Relaxed structures from a DFT study of interstitial H in amorphous In-Ga oxide (In:Ga = 1:1)

They can include metastable forms and reference structures, such as a clean host or a free molecule. Learned potentials proposed many of the starting structures, and made any amorphous part.

A periodic cell (Ga36In36O108), relaxed in r2SCAN:
180
Lattice="13.3057 0 0 0 13.3057 0 0 0 13.3057" pbc="T T T"
O 2.557 2.158 0.014
In 8.72 6.214 0.089
O 11.557 10.865 0.072
O 10.219 7.699 0.307
In 0.528 1.551 0.55
O 5.321 2.581 0.644
Ga 11.811 4.086 0.819
O 8.037 4.187 0.766
In 5.916 8.269 0.754
O 6.633 6.28 0.883
O 5.93 10.361 0.876
Ga 9.17 2.762 1.104
O 12.678 5.682 1.213
Ga 7.879 0.03 1.285
Ga 2.218 11.039 1.298
Ga 3.606 2.662 1.436
In 2.798 7.682 1.437
O 9.435 12.439 1.399
O 12.044 0.618 1.485
In 12.796 9.737 1.552
O 1.717 9.306 1.741
In 1.213 4.867 1.75
O 9.332 9.618 1.834
O 0.008 3.171 1.932
O 10.557 3.539 1.998
O 0.528 11.464 1.956
O 8.07 1.675 2.053
O 6.423 12.989 2.328
O 1.234 0.729 2.407
O 3.038 4.132 2.401
O 9.24 6.265 2.402
O 4.554 7.945 2.427
O 3.462 11.815 2.441
Ga 9.914 7.99 2.507
O 11.816 8.194 2.584
O 4.01 1.441 2.739
In 7.214 5.294 2.665
Ga 9.716 11.189 2.708
Ga 12.79 12.746 2.665
In 6.088 1.81 2.811
In 5.536 11.194 2.869
O 5.688 3.903 3.111
O 1.268 6.682 3.079
Ga 2.807 0.116 3.185
O 11.459 11.375 3.288
In 13.174 2.074 3.716
Ga 12.729 7.086 3.729
O 6.287 9.355 3.709
O 8.341 3.891 3.769
In 10.229 4.673 3.813
Ga 4.116 4.35 3.935
O 8.371 11.308 3.969
O 12.121 5.416 4.093
Ga 5.197 7.777 4.157
O 6.654 6.62 4.293
O 9.334 8.453 4.293
O 12.671 0.147 4.362
O 3.837 6.124 4.406
Ga 7.86 9.596 4.607
O 6.804 1.532 4.774
O 11.49 2.933 4.834
Ga 2.16 6.686 4.806
O 2.48 0.272 4.945
O 1.091 3.228 4.901
O 5.765 12.092 4.872
In 7.699 13.002 5.042
Ga 11.507 12.031 5.142
Ga 7.659 3.069 5.251
O 12.187 7.937 5.344
O 3.999 3.283 5.418
O 1.645 8.406 5.364
O 10.059 13.268 5.372
O 9.175 5.639 5.673
Ga 10.539 8.671 5.708
Ga 10.607 1.656 5.848
O 4.52 8.361 5.795
O 10.508 10.5 5.812
In 12.954 4.415 5.854
Ga 7.371 5.982 5.854
O 3.01 11.098 5.972
In 2.428 2.07 6.111
O 1.031 5.991 6.051
Ga 2.988 9.342 6.148
O 6.643 4.297 6.166
O 9.023 2.52 6.317
O 7.798 9.715 6.423
O 12.774 11.735 6.447
In 4.607 12.309 6.511
In 1.419 12.492 6.519
O 0.745 1.161 7.018
In 0.239 7.786 6.98
O 7.887 12.843 7.125
In 4.856 3.996 7.2
O 11.664 5.456 7.216
In 9.222 11.257 7.24
Ga 9.926 5.967 7.312
O 9.788 7.841 7.271
O 3.225 0.252 7.415
O 6.856 6.868 7.416
O 11.246 2.021 7.587
O 3.75 5.704 7.648
In 4.632 7.512 7.791
O 2.772 8.73 7.944
O 0.296 3.879 7.95
Ga 7.635 8.673 7.975
Ga 13.017 2.099 8.149
O 3.146 2.997 8.061
O 12.32 9.113 8.147
Ga 12.538 11.027 8.227
O 1.149 11.163 8.219
O 5.609 11.867 8.329
In 9.42 2.775 8.355
O 5.81 9.019 8.5
O 9.056 4.886 8.608
O 10.818 11.721 8.558
In 2.167 4.815 8.743
Ga 6.929 13.253 8.682
O 0.623 6.493 8.786
O 5.452 1.159 8.899
Ga 12.418 5.346 8.923
O 8.818 9.973 8.875
O 5.955 4.192 9.034
O 7.851 1.721 9.12
In 10.485 8.492 9.227
Ga 2.073 9.953 9.179
In 3.378 1.215 9.27
In 7.223 5.781 9.48
Ga 5.279 10.491 9.456
O 11.011 6.501 9.683
O 8.144 7.7 9.657
O 13.022 1.336 9.797
Ga 6.26 2.563 9.752
O 3.53 10.636 10.105
O 7.778 12.651 10.212
O 12.194 4.156 10.327
O 2.847 6.499 10.338
In 9.641 11.487 10.326
O 12.914 11.573 10.274
Ga 1.191 7.262 10.447
O 1.052 9.062 10.447
O 9.88 2.772 10.45
O 2.248 13.214 10.542
O 1.765 3.788 10.58
O 5.715 6.969 10.62
Ga 0.404 13.158 10.661
In 10.101 4.879 10.773
O 4.108 2.247 11.007
Ga 6.974 8.322 10.983
O 10.784 9.558 11.007
O 6.179 9.989 10.978
O 10.421 13.285 11.249
In 8.558 1.115 11.305
In 11.624 1.951 11.252
O 6.818 2.489 11.527
O 8.04 5.293 11.46
O 0.056 6.303 11.511
Ga 3.163 11.874 11.491
Ga 0.379 4.46 11.649
Ga 4.189 6.502 11.581
In 12.792 10.083 11.649
O 4.818 12.508 11.948
Ga 3.022 3.536 11.968
O 4.502 4.756 12.15
O 8.69 11.119 12.194
O 12.985 0.432 12.283
In 5.29 1.159 12.399
In 6.637 11.412 12.431
O 12.69 3.169 12.696
O 7.684 8.26 12.683
In 6.415 4.231 12.776
O 10.648 5.163 12.798
O 2.084 11.3 12.81
O 7.194 0.153 12.879
O 9.833 1.738 13.028
O 1.789 4.741 13.018
In 12.029 6.907 12.994
O 4.037 7.631 13.047
In 9.678 9.588 13.008
O 13.122 8.649 13.094
In 10.975 12.955 13.286
